Relaxed structures from a DFT study of these cases:
- O in place of one Al atom in the top plane of the Al-terminated RuAl(100) surface
- O in place of one Al atom 2.8 Å below the Al-terminated RuAl(100) surface
- O in place of one Al atom 5.8 Å below the Al-terminated RuAl(100) surface

They can include metastable forms, forms that only their symmetry keeps from distorting, and reference structures, such as a clean host or a free molecule. Many lattices were held, and may come from another functional. Learned potentials proposed many of the starting structures, and made any amorphous part.

A slab (39 Al, 1 O and 32 Ru atoms), relaxed in rev-vdW-DF2 with the first 24 atoms held:
72
Lattice="8.4615 0 0 0 8.4615 0 0 0 25.5" pbc="T T F"
Al 0 0 5.5
Al 4.231 0 5.5
Al 2.115 2.115 5.5
Al 6.346 2.115 5.5
Al 0 4.231 5.5
Al 4.231 4.231 5.5
Al 2.115 6.346 5.5
Al 6.346 6.346 5.5
Ru 2.115 0 6.996
Ru 6.346 0 6.996
Ru 0 2.115 6.996
Ru 4.231 2.115 6.996
Ru 2.115 4.231 6.996
Ru 6.346 4.231 6.996
Ru 0 6.346 6.996
Ru 4.231 6.346 6.996
Al 0 0 8.492
Al 4.231 0 8.492
Al 2.115 2.115 8.492
Al 6.346 2.115 8.492
Al 0 4.231 8.492
Al 4.231 4.231 8.492
Al 2.115 6.346 8.492
Al 6.346 6.346 8.492
Ru 2.118 -0.001 9.99
Ru 6.345 0 9.989
Ru 0 2.115 9.986
Ru 4.231 2.114 9.989
Ru 2.117 4.229 9.984
Ru 6.346 4.23 9.986
Ru 4.23 6.348 9.99
Ru 8.459 6.348 9.984
Al 4.232 0.001 11.482
Al 8.459 0.003 11.474
Al 2.119 2.112 11.474
Al 6.348 2.117 11.477
Al 0.001 4.232 11.472
Al 4.233 4.227 11.474
Al 2.112 6.342 11.471
Al 6.343 6.35 11.475
Ru 6.352 0.007 12.983
Ru 0.005 2.117 12.971
Ru 4.239 2.12 12.983
Ru 2.118 4.224 12.958
Ru 6.347 4.235 12.971
Ru 4.228 6.336 12.966
Ru 8.456 6.348 12.957
Ru 2.106 8.458 12.965
Al 4.237 0.005 14.444
Al 2.134 2.109 14.444
Al 0.003 4.233 14.435
Al 2.09 6.32 14.423
Al 6.341 6.365 14.444
Al 8.446 0.007 14.463
Al 6.358 2.126 14.457
Al 4.238 4.214 14.463
Ru 4.207 6.383 15.932
Ru 2.155 8.436 15.932
Ru 0.003 2.118 16.008
Ru 2.118 4.21 15.985
Ru 6.35 4.233 16.007
Ru 8.442 6.348 15.985
Ru 6.272 0.035 16.057
Ru 4.267 2.039 16.058
Al 2.126 2.059 17.243
Al 4.225 4.284 17.221
Al 6.291 6.355 17.243
Al 0.055 8.454 17.221
Al 0.032 4.261 17.256
Al 2.141 6.37 17.254
Al 6.505 2.274 17.42
O 5.274 1.042 17.657

A slab (39 Al, 1 O and 32 Ru atoms), relaxed in rev-vdW-DF2 with the first 24 atoms held:
72
Lattice="8.4615 0 0 0 8.4615 0 0 0 25.5" pbc="T T F"
Al 0 0 5.5
Al 4.231 0 5.5
Al 2.115 2.115 5.5
Al 6.346 2.115 5.5
Al 0 4.231 5.5
Al 4.231 4.231 5.5
Al 2.115 6.346 5.5
Al 6.346 6.346 5.5
Ru 2.115 0 6.996
Ru 6.346 0 6.996
Ru 0 2.115 6.996
Ru 4.231 2.115 6.996
Ru 2.115 4.231 6.996
Ru 6.346 4.231 6.996
Ru 0 6.346 6.996
Ru 4.231 6.346 6.996
Al 0 0 8.492
Al 4.231 0 8.492
Al 2.115 2.115 8.492
Al 6.346 2.115 8.492
Al 0 4.231 8.492
Al 4.231 4.231 8.492
Al 2.115 6.346 8.492
Al 6.346 6.346 8.492
Ru 2.117 0 9.988
Ru 6.343 0.002 9.987
Ru 4.23 2.113 9.993
Ru 8.46 2.117 9.985
Ru 2.117 4.229 9.984
Ru 6.347 4.231 9.988
Ru 0.001 6.345 9.984
Ru 4.231 6.347 9.989
Al 4.227 0.002 11.481
Al 2.12 2.112 11.472
Al 6.338 2.117 11.472
Al 0.003 4.236 11.473
Al 4.233 4.221 11.471
Al 2.112 6.346 11.471
Al 6.351 6.351 11.471
Al 8.459 8.458 11.469
Ru 6.35 0.005 12.965
Ru 0 2.111 12.952
Ru 4.222 2.115 12.987
Ru 2.122 4.228 12.96
Ru 6.347 4.237 12.956
Ru 4.231 6.334 12.953
Ru 0.002 6.355 12.968
Ru 2.102 8.459 12.968
Al 2.057 2.122 14.443
Al 6.391 2.11 14.423
Al 0.042 4.229 14.434
Al 2.121 6.326 14.449
Al 6.355 6.379 14.434
Al 4.214 8.399 14.445
Al 8.447 0.01 14.48
Al 4.214 4.261 14.464
Ru 4.243 2.065 15.814
Ru 6.361 4.241 15.873
Ru 6.233 0.055 16.033
Ru 8.408 2.132 16.042
Ru 0.006 6.345 15.991
Ru 4.254 6.342 16.006
Ru 2.157 8.456 15.986
Ru 2.16 4.212 16.06
Al 8.437 0.002 17.229
Al 2.136 2.073 17.239
Al 8.46 4.244 17.247
Al 2.158 6.367 17.281
Al 6.337 6.367 17.258
Al 6.235 2.178 17.427
Al 4.313 4.152 17.389
O 5.103 3.013 18.523

A slab (39 Al, 1 O and 32 Ru atoms), relaxed in rev-vdW-DF2 with the first 24 atoms held:
72
Lattice="8.4615 0 0 0 8.4615 0 0 0 25.5" pbc="T T F"
Al 0 0 5.5
Al 4.231 0 5.5
Al 2.115 2.115 5.5
Al 6.346 2.115 5.5
Al 0 4.231 5.5
Al 4.231 4.231 5.5
Al 2.115 6.346 5.5
Al 6.346 6.346 5.5
Ru 2.115 0 6.996
Ru 6.346 0 6.996
Ru 0 2.115 6.996
Ru 4.231 2.115 6.996
Ru 2.115 4.231 6.996
Ru 6.346 4.231 6.996
Ru 0 6.346 6.996
Ru 4.231 6.346 6.996
Al 0 0 8.492
Al 4.231 0 8.492
Al 2.115 2.115 8.492
Al 6.346 2.115 8.492
Al 0 4.231 8.492
Al 4.231 4.231 8.492
Al 2.115 6.346 8.492
Al 6.346 6.346 8.492
Ru 2.098 0 9.989
Ru 6.364 0 9.989
Ru 0 2.119 9.995
Ru 4.231 2.133 9.989
Ru 2.112 4.231 9.996
Ru 6.35 4.231 9.995
Ru 0 6.342 9.996
Ru 4.231 6.329 9.989
Al 4.231 0 11.28
Al 0 0 11.495
Al 2.107 2.124 11.488
Al 6.354 2.124 11.488
Al 0 4.231 11.518
Al 4.231 4.231 11.495
Al 2.107 6.338 11.488
Al 6.354 6.338 11.488
Ru 2.124 0 13.037
Ru 6.338 0 13.037
Ru 0 2.087 12.996
Ru 4.231 2.107 13.037
Ru 2.143 4.23 12.996
Ru 6.318 4.23 12.996
Ru 0 6.374 12.996
Ru 4.231 6.354 13.038
O 4.231 0 13.133
Al 0 0 14.501
Al 2.104 2.127 14.507
Al 6.358 2.126 14.508
Al 0 4.23 14.466
Al 4.231 4.23 14.501
Al 2.104 6.334 14.508
Al 6.358 6.334 14.508
Ru 2.097 0 16.036
Ru 6.364 -0.001 16.036
Ru 0 2.127 16.05
Ru 4.231 2.133 16.036
Ru 2.104 4.23 16.049
Ru 0 6.333 16.05
Ru 4.231 6.327 16.036
Ru 6.359 4.23 16.05
Al 4.231 -0.001 17.195
Al 0 0 17.298
Al 2.125 2.106 17.307
Al 6.337 2.106 17.307
Al 0.001 4.23 17.324
Al 4.231 4.23 17.298
Al 2.125 6.355 17.307
Al 6.337 6.355 17.307

A slab (39 Al, 1 O and 32 Ru atoms), relaxed in rev-vdW-DF2 with the first 24 atoms held:
72
Lattice="8.4615 0 0 0 8.4615 0 0 0 25.5" pbc="T T F"
Al 0 0 5.5
Al 4.231 0 5.5
Al 2.115 2.115 5.5
Al 6.346 2.115 5.5
Al 0 4.231 5.5
Al 4.231 4.231 5.5
Al 2.115 6.346 5.5
Al 6.346 6.346 5.5
Ru 2.115 0 6.996
Ru 6.346 0 6.996
Ru 0 2.115 6.996
Ru 4.231 2.115 6.996
Ru 2.115 4.231 6.996
Ru 6.346 4.231 6.996
Ru 0 6.346 6.996
Ru 4.231 6.346 6.996
Al 0 0 8.492
Al 4.231 0 8.492
Al 2.115 2.115 8.492
Al 6.346 2.115 8.492
Al 0 4.231 8.492
Al 4.231 4.231 8.492
Al 2.115 6.346 8.492
Al 6.346 6.346 8.492
Ru 2.082 0.025 9.987
Ru 6.38 0.015 10.031
Ru 4.219 2.095 9.968
Ru 8.446 2.082 10.031
Ru 2.112 4.217 9.96
Ru 6.366 4.242 9.968
Ru 4.245 6.349 9.96
Ru 8.437 6.379 9.987
Al 2.123 2.147 11.47
Al 6.316 2.146 11.468
Al 0.006 4.226 11.47
Al 4.261 4.2 11.469
Al 2.287 6.175 11.471
Al 6.315 6.338 11.47
O 0.983 7.479 11.478
Al 4.236 8.456 11.47
Ru 6.38 0.018 12.899
Ru 8.444 2.082 12.899
Ru 2.083 0.022 12.963
Ru 4.216 2.094 12.978
Ru 2.119 4.213 12.982
Ru 6.368 4.246 12.978
Ru 4.248 6.342 12.982
Ru 8.439 6.379 12.963
Al 2.094 2.118 14.445
Al 6.343 2.119 14.439
Al 0.006 4.201 14.425
Al 4.245 4.216 14.444
Al 2.134 6.328 14.445
Al 6.344 6.367 14.445
Al 4.261 8.456 14.425
Al 8.429 0.033 14.45
Ru 6.345 0.003 16.013
Ru 4.23 2.109 16.011
Ru 8.459 2.117 16.013
Ru 2.118 4.225 16.006
Ru 6.352 4.231 16.011
Ru 0.006 6.346 15.956
Ru 4.237 6.343 16.005
Ru 2.115 8.456 15.957
Al 2.114 6.347 17.243
Al 0.007 8.454 17.244
Al 2.115 2.098 17.254
Al 6.343 2.119 17.267
Al 0.005 4.245 17.252
Al 4.236 4.225 17.261
Al 6.364 6.347 17.254
Al 4.216 8.456 17.251

A slab (39 Al, 1 O and 32 Ru atoms), relaxed in rev-vdW-DF2 with the first 24 atoms held:
72
Lattice="8.4615 0 0 0 8.4615 0 0 0 25.5" pbc="T T F"
Al 0 0 5.5
Al 4.231 0 5.5
Al 2.115 2.115 5.5
Al 6.346 2.115 5.5
Al 0 4.231 5.5
Al 4.231 4.231 5.5
Al 2.115 6.346 5.5
Al 6.346 6.346 5.5
Ru 2.115 0 6.996
Ru 6.346 0 6.996
Ru 0 2.115 6.996
Ru 4.231 2.115 6.996
Ru 2.115 4.231 6.996
Ru 6.346 4.231 6.996
Ru 0 6.346 6.996
Ru 4.231 6.346 6.996
Al 0 0 8.492
Al 4.231 0 8.492
Al 2.115 2.115 8.492
Al 6.346 2.115 8.492
Al 0 4.231 8.492
Al 4.231 4.231 8.492
Al 2.115 6.346 8.492
Al 6.346 6.346 8.492
Ru 2.073 0 10.009
Ru 6.388 0 10.009
Ru 0 2.073 10.009
Ru 4.231 2.116 9.972
Ru 2.116 4.231 9.972
Ru 6.345 4.231 9.972
Ru 4.23 6.346 9.972
Ru 0 6.388 10.009
Al 4.23 0 11.438
Al -0.001 4.231 11.438
Al 2.14 2.141 11.458
Al 6.32 2.141 11.458
Al 4.23 4.231 11.496
Al 2.14 6.321 11.458
Al 6.32 6.321 11.458
O 8.46 0.001 12.822
Ru 2.111 0.001 12.92
Ru 6.348 0 12.92
Ru 8.461 2.113 12.92
Ru 8.461 6.35 12.92
Ru 4.23 2.082 12.98
Ru 2.081 4.231 12.98
Ru 6.379 4.231 12.98
Ru 4.23 6.38 12.98
Al 4.23 4.232 14.449
Al 4.229 0.001 14.476
Al 2.118 2.121 14.472
Al 6.341 2.12 14.473
Al 8.46 4.232 14.476
Al 2.118 6.343 14.472
Al 6.34 6.343 14.472
Al 8.46 0.001 14.669
Ru 4.229 2.112 16.03
Ru 2.11 4.232 16.03
Ru 6.349 4.232 16.031
Ru 4.229 6.351 16.03
Ru 2.112 0.001 16.051
Ru 6.346 0.001 16.05
Ru 8.46 2.115 16.051
Ru 8.46 6.349 16.051
Al 4.229 0.001 17.303
Al 2.12 2.122 17.298
Al 6.338 2.122 17.298
Al 4.229 4.231 17.282
Al 8.46 4.232 17.303
Al 2.12 6.341 17.298
Al 6.338 6.341 17.298
Al 8.46 0.001 17.362
